Relaxed structures from a DFT study of the fcc Rh(111) / C49 ZrSi2(001) junction

They can include metastable forms and reference structures, such as a clean host or a free molecule. Learned potentials proposed many of the starting structures, and made any amorphous part.

The stack (85 Rh, 56 Si and 28 Zr atoms), relaxed in r2SCAN under constraints:
169
Lattice="7.2429 0 0 -0.2539 14.9101 0 0 0 36" pbc="T T F"
Rh 3.043 0.594 6.5
Rh 0.472 1.471 6.5
Rh 5.144 2.348 6.5
Rh 2.573 3.225 6.5
Rh 0.001 4.102 6.5
Rh 4.673 4.979 6.5
Rh 2.102 5.856 6.5
Rh 6.773 6.733 6.5
Rh 4.202 7.61 6.5
Rh 1.631 8.488 6.5
Rh 6.303 9.365 6.5
Rh 3.731 10.242 6.5
Rh 1.16 11.119 6.5
Rh 5.832 11.996 6.5
Rh 3.26 12.873 6.5
Rh 0.689 13.75 6.5
Rh 5.361 14.627 6.5
Rh 1.5 0.3 8.685
Rh 6.172 1.177 8.685
Rh 3.601 2.054 8.685
Rh 1.03 2.931 8.685
Rh 5.701 3.808 8.685
Rh 3.13 4.685 8.685
Rh 0.559 5.562 8.685
Rh 5.23 6.439 8.685
Rh 2.659 7.316 8.685
Rh 0.088 8.193 8.685
Rh 4.76 9.07 8.685
Rh 2.188 9.947 8.685
Rh 6.86 10.825 8.685
Rh 4.289 11.702 8.685
Rh 1.717 12.579 8.685
Rh 6.389 13.456 8.685
Rh 3.818 14.333 8.685
Rh 4.629 0.87 10.843
Rh 2.057 1.753 10.84
Rh 6.732 2.627 10.836
Rh 4.164 3.517 10.84
Rh 1.579 4.394 10.841
Rh 6.259 5.272 10.839
Rh 3.693 6.146 10.836
Rh 1.129 7.025 10.847
Rh 5.787 7.893 10.847
Rh 3.223 8.779 10.848
Rh 0.643 9.65 10.843
Rh 5.323 10.527 10.836
Rh 2.732 11.414 10.848
Rh 0.178 12.289 10.84
Rh 4.836 13.158 10.839
Rh 2.277 14.041 10.844
Rh 6.946 14.902 10.847
Rh 3.1 0.6 13.024
Rh 0.518 1.453 13.018
Rh 5.191 2.32 13.007
Rh 2.603 3.247 12.992
Rh 0.031 4.086 13.013
Rh 4.713 4.981 13.034
Rh 2.146 5.83 13.024
Rh 6.825 6.734 13.02
Rh 4.249 7.607 13.035
Rh 1.694 8.499 13.026
Rh 6.344 9.34 13.033
Rh 3.757 10.27 13.004
Rh 1.179 11.119 13.044
Rh 5.892 11.989 12.992
Rh 3.272 12.872 13.044
Rh 5.402 14.601 13.05
Rh 0.743 13.74 13.057
Rh 1.591 0.239 15.231
Rh 3.633 2.098 15.161
Rh 1.091 2.884 15.228
Rh 5.684 3.773 15.172
Rh 0.633 5.572 15.215
Rh 2.731 7.26 15.218
Rh 4.728 9.085 15.214
Rh 6.804 10.789 15.226
Rh 4.361 11.769 15.168
Rh 6.456 13.406 15.225
Rh 6.168 1.135 15.287
Rh 5.327 6.482 15.31
Rh 0.177 8.145 15.279
Rh 2.219 9.98 15.281
Rh 3.891 14.336 15.377
Rh 3.263 4.726 15.488
Rh 1.775 12.551 15.528
Si 7.105 4.067 16.876
Si 3.981 10.64 17.077
Si 0.772 10.956 17.095
Si 2.408 3.372 17.167
Si 3.977 6.374 17.216
Si 5.651 14.015 17.281
Si 2.187 14.052 17.269
Si 0.446 6.458 17.379
Zr 0.507 1.224 17.46
Zr 4.263 1.241 17.487
Zr 2.255 8.526 17.492
Zr 5.944 8.598 17.451
Zr 5.836 11.762 19.074
Si 0.371 13.939 19.139
Si 2.377 2.038 19.196
Si 6.008 2.171 19.216
Zr 4.138 4.316 19.197
Si 2.3 6.434 19.216
Si 5.934 6.442 19.192
Si 4.084 9.491 19.171
Si 0.466 9.579 19.161
Zr 2.245 11.793 19.177
Si 3.996 13.937 19.161
Zr 0.576 4.299 19.365
Si 4.114 6.457 21.04
Zr 5.899 8.646 21.044
Zr 2.274 8.65 21.039
Si 0.416 11.023 21.011
Si 4.059 10.987 21.009
Si 2.162 13.921 21.02
Si 5.798 13.898 20.992
Zr 0.578 1.18 21.058
Zr 4.211 1.171 21.06
Si 2.396 3.475 21.086
Si 5.955 3.517 21.089
Si 0.484 6.485 21.052
Si 2.396 1.961 22.911
Si 6.01 1.981 22.913
Zr 0.541 4.318 22.895
Zr 4.159 4.32 22.908
Si 2.319 6.487 22.894
Si 5.935 6.485 22.897
Si 0.454 9.469 22.88
Si 4.08 9.453 22.884
Zr 2.224 11.773 22.871
Zr 5.845 11.771 22.872
Si 0.378 13.932 22.885
Si 4.003 13.927 22.883
Zr 0.593 1.156 24.745
Zr 4.215 1.156 24.745
Si 2.358 3.499 24.745
Si 5.98 3.499 24.745
Si 0.498 6.462 24.745
Si 4.119 6.462 24.745
Zr 2.277 8.611 24.745
Zr 5.899 8.611 24.745
Si 0.421 10.955 24.745
Si 4.042 10.955 24.745
Si 2.182 13.917 24.745
Si 5.803 13.917 24.745
Si 2.394 1.978 26.587
Si 6.016 1.978 26.587
Zr 0.538 4.322 26.587
Zr 4.159 4.322 26.587
Si 2.317 6.47 26.587
Si 5.938 6.47 26.587
Si 0.456 9.433 26.587
Si 4.078 9.433 26.587
Zr 2.221 11.777 26.587
Zr 5.843 11.777 26.587
Si 0.379 13.925 26.587
Si 4.001 13.925 26.587
Zr 0.593 1.156 28.429
Zr 4.215 1.156 28.429
Si 2.358 3.499 28.429
Si 5.98 3.499 28.429
Si 0.498 6.462 28.429
Si 4.119 6.462 28.429
Zr 2.277 8.611 28.429
Zr 5.899 8.611 28.429
Si 0.421 10.955 28.429
Si 4.042 10.955 28.429
Si 2.182 13.917 28.429
Si 5.803 13.917 28.429

One of the parted halves (85 Rh atoms), relaxed in r2SCAN with the first 34 atoms held:
85
Lattice="7.2429 0 0 -0.2539 14.9101 0 0 0 36" pbc="T T F"
Rh 3.043 0.594 6.5
Rh 0.472 1.471 6.5
Rh 5.144 2.348 6.5
Rh 2.573 3.225 6.5
Rh 0.001 4.102 6.5
Rh 4.673 4.979 6.5
Rh 2.102 5.856 6.5
Rh 6.773 6.733 6.5
Rh 4.202 7.61 6.5
Rh 1.631 8.488 6.5
Rh 6.303 9.365 6.5
Rh 3.731 10.242 6.5
Rh 1.16 11.119 6.5
Rh 5.832 11.996 6.5
Rh 3.26 12.873 6.5
Rh 0.689 13.75 6.5
Rh 5.361 14.627 6.5
Rh 1.5 0.3 8.685
Rh 6.172 1.177 8.685
Rh 3.601 2.054 8.685
Rh 1.03 2.931 8.685
Rh 5.701 3.808 8.685
Rh 3.13 4.685 8.685
Rh 0.559 5.562 8.685
Rh 5.23 6.439 8.685
Rh 2.659 7.316 8.685
Rh 0.088 8.193 8.685
Rh 4.76 9.07 8.685
Rh 2.188 9.947 8.685
Rh 6.86 10.825 8.685
Rh 4.289 11.702 8.685
Rh 1.717 12.579 8.685
Rh 6.389 13.456 8.685
Rh 3.818 14.333 8.685
Rh 7.2 0.005 10.859
Rh 4.629 0.882 10.858
Rh 2.058 1.759 10.859
Rh 6.729 2.637 10.859
Rh 4.158 3.513 10.859
Rh 1.587 4.391 10.859
Rh 6.258 5.267 10.859
Rh 3.687 6.144 10.859
Rh 1.116 7.021 10.859
Rh 5.787 7.898 10.859
Rh 3.215 8.775 10.859
Rh 0.645 9.653 10.859
Rh 5.316 10.529 10.858
Rh 2.745 11.406 10.86
Rh 0.174 12.284 10.859
Rh 4.846 13.161 10.858
Rh 2.274 14.038 10.859
Rh 3.085 0.587 13.04
Rh 0.515 1.464 13.038
Rh 5.186 2.342 13.039
Rh 2.615 3.218 13.039
Rh 0.044 4.096 13.041
Rh 4.716 4.972 13.039
Rh 2.144 5.849 13.04
Rh 6.816 6.726 13.038
Rh 4.244 7.604 13.038
Rh 1.672 8.48 13.04
Rh 6.344 9.357 13.04
Rh 3.773 10.234 13.04
Rh 1.201 11.112 13.039
Rh 5.872 11.989 13.038
Rh 3.302 12.866 13.038
Rh 0.73 13.743 13.038
Rh 5.402 14.62 13.04
Rh 1.542 0.294 15.178
Rh 6.214 1.171 15.178
Rh 3.646 2.049 15.178
Rh 1.072 2.926 15.178
Rh 5.744 3.804 15.178
Rh 3.174 4.68 15.178
Rh 0.602 5.557 15.179
Rh 5.274 6.435 15.177
Rh 2.702 7.312 15.178
Rh 0.132 8.189 15.178
Rh 4.799 9.065 15.178
Rh 2.229 9.943 15.178
Rh 6.901 10.82 15.178
Rh 4.33 11.697 15.177
Rh 1.759 12.574 15.178
Rh 6.432 13.451 15.178
Rh 3.858 14.327 15.177

One of the parted halves (85 Rh atoms, net moment 17.6 μB), relaxed in r2SCAN with the first 34 atoms held:
85
Lattice="7.2429 0 0 -0.2539 14.9101 0 0 0 36" pbc="T T F"
Rh 3.043 0.594 6.5
Rh 0.472 1.471 6.5
Rh 5.144 2.348 6.5
Rh 2.573 3.225 6.5
Rh 0.001 4.102 6.5
Rh 4.673 4.979 6.5
Rh 2.102 5.856 6.5
Rh 6.773 6.733 6.5
Rh 4.202 7.61 6.5
Rh 1.631 8.488 6.5
Rh 6.303 9.365 6.5
Rh 3.731 10.242 6.5
Rh 1.16 11.119 6.5
Rh 5.832 11.996 6.5
Rh 3.26 12.873 6.5
Rh 0.689 13.75 6.5
Rh 5.361 14.627 6.5
Rh 1.5 0.3 8.685
Rh 6.172 1.177 8.685
Rh 3.601 2.054 8.685
Rh 1.03 2.931 8.685
Rh 5.701 3.808 8.685
Rh 3.13 4.685 8.685
Rh 0.559 5.562 8.685
Rh 5.23 6.439 8.685
Rh 2.659 7.316 8.685
Rh 0.088 8.193 8.685
Rh 4.76 9.07 8.685
Rh 2.188 9.947 8.685
Rh 6.86 10.825 8.685
Rh 4.289 11.702 8.685
Rh 1.717 12.579 8.685
Rh 6.389 13.456 8.685
Rh 3.818 14.333 8.685
Rh 7.201 0.004 10.86
Rh 4.63 0.882 10.86
Rh 2.059 1.759 10.86
Rh 6.731 2.635 10.86
Rh 4.159 3.513 10.86
Rh 1.588 4.39 10.86
Rh 6.26 5.267 10.86
Rh 3.689 6.144 10.86
Rh 1.117 7.021 10.86
Rh 5.789 7.898 10.86
Rh 3.218 8.775 10.86
Rh 0.647 9.652 10.86
Rh 5.318 10.529 10.86
Rh 2.747 11.406 10.86
Rh 0.175 12.283 10.86
Rh 4.847 13.16 10.86
Rh 2.276 14.037 10.86
Rh 3.088 0.586 13.038
Rh 0.517 1.463 13.038
Rh 5.189 2.34 13.038
Rh 2.618 3.217 13.038
Rh 0.046 4.094 13.038
Rh 4.718 4.971 13.038
Rh 2.147 5.849 13.039
Rh 6.818 6.725 13.038
Rh 4.247 7.603 13.038
Rh 1.675 8.48 13.038
Rh 6.347 9.357 13.038
Rh 3.776 10.234 13.038
Rh 1.204 11.111 13.038
Rh 5.876 11.988 13.038
Rh 3.305 12.865 13.038
Rh 0.733 13.742 13.038
Rh 5.405 14.619 13.038
Rh 1.546 0.293 15.18
Rh 6.218 1.17 15.18
Rh 3.647 2.047 15.18
Rh 1.075 2.924 15.18
Rh 5.747 3.801 15.181
Rh 3.176 4.678 15.18
Rh 0.605 5.555 15.181
Rh 5.276 6.432 15.18
Rh 2.705 7.31 15.18
Rh 0.134 8.186 15.18
Rh 4.805 9.064 15.18
Rh 2.234 9.941 15.18
Rh 6.905 10.818 15.18
Rh 4.334 11.695 15.18
Rh 1.763 12.572 15.18
Rh 6.435 13.449 15.18
Rh 3.863 14.326 15.18

One of the parted halves (56 Si and 28 Zr atoms), relaxed in r2SCAN with the first 36 atoms held:
84
Lattice="7.2429 0 0 -0.2539 14.9101 0 0 0 36" pbc="T T F"
Si 0.803 0.617 24.764
Si 4.424 0.617 24.764
Si 2.563 3.58 24.764
Si 6.185 3.58 24.764
Zr 0.707 5.923 24.764
Zr 4.328 5.923 24.764
Si 2.486 8.072 24.764
Si 6.108 8.072 24.764
Si 0.626 11.035 24.764
Si 4.247 11.035 24.764
Zr 2.391 13.378 24.764
Zr 6.012 13.378 24.764
Si 2.605 0.609 26.605
Si 6.226 0.609 26.605
Zr 0.763 2.758 26.605
Zr 4.384 2.758 26.605
Si 2.528 5.101 26.605
Si 6.149 5.101 26.605
Si 0.667 8.064 26.605
Si 4.289 8.064 26.605
Zr 2.446 10.213 26.605
Zr 6.068 10.213 26.605
Si 0.59 12.556 26.605
Si 4.212 12.556 26.605
Si 0.803 0.617 28.447
Si 4.424 0.617 28.447
Si 2.563 3.58 28.447
Si 6.185 3.58 28.447
Zr 0.707 5.923 28.447
Zr 4.328 5.923 28.447
Si 2.486 8.072 28.447
Si 6.108 8.072 28.447
Si 0.626 11.035 28.447
Si 4.247 11.035 28.447
Zr 2.391 13.378 28.447
Zr 6.012 13.378 28.447
Si 2.54 3.816 17.249
Si 6.162 3.816 17.249
Si 0.602 11.271 17.249
Si 4.224 11.271 17.249
Zr 0.708 5.899 17.449
Zr 4.33 5.899 17.449
Zr 2.392 13.354 17.45
Zr 6.014 13.354 17.45
Si 0.811 0.561 17.491
Si 4.432 0.561 17.491
Si 2.495 8.016 17.491
Si 6.116 8.016 17.491
Si 2.611 0.608 19.163
Si 6.232 0.608 19.163
Zr 0.758 2.803 19.153
Zr 4.379 2.803 19.154
Si 2.529 5.1 19.222
Si 6.151 5.1 19.222
Si 0.673 8.063 19.163
Si 4.294 8.063 19.163
Zr 2.442 10.258 19.154
Zr 6.063 10.258 19.154
Si 0.591 12.554 19.223
Si 4.213 12.555 19.223
Si 2.56 3.579 21.041
Si 6.181 3.579 21.041
Si 0.622 11.033 21.041
Si 4.243 11.034 21.041
Si 0.805 0.626 21.065
Si 4.427 0.626 21.065
Zr 0.709 5.914 21.078
Zr 4.331 5.914 21.078
Si 2.489 8.081 21.065
Si 6.11 8.081 21.065
Zr 2.393 13.369 21.078
Zr 6.015 13.369 21.078
Si 2.605 0.609 22.906
Si 6.227 0.609 22.906
Zr 0.761 2.769 22.898
Zr 4.383 2.769 22.898
Si 2.529 5.086 22.913
Si 6.15 5.086 22.913
Si 0.668 8.064 22.906
Si 4.289 8.064 22.906
Zr 2.445 10.224 22.898
Zr 6.066 10.224 22.898
Si 0.591 12.541 22.913
Si 4.212 12.542 22.913
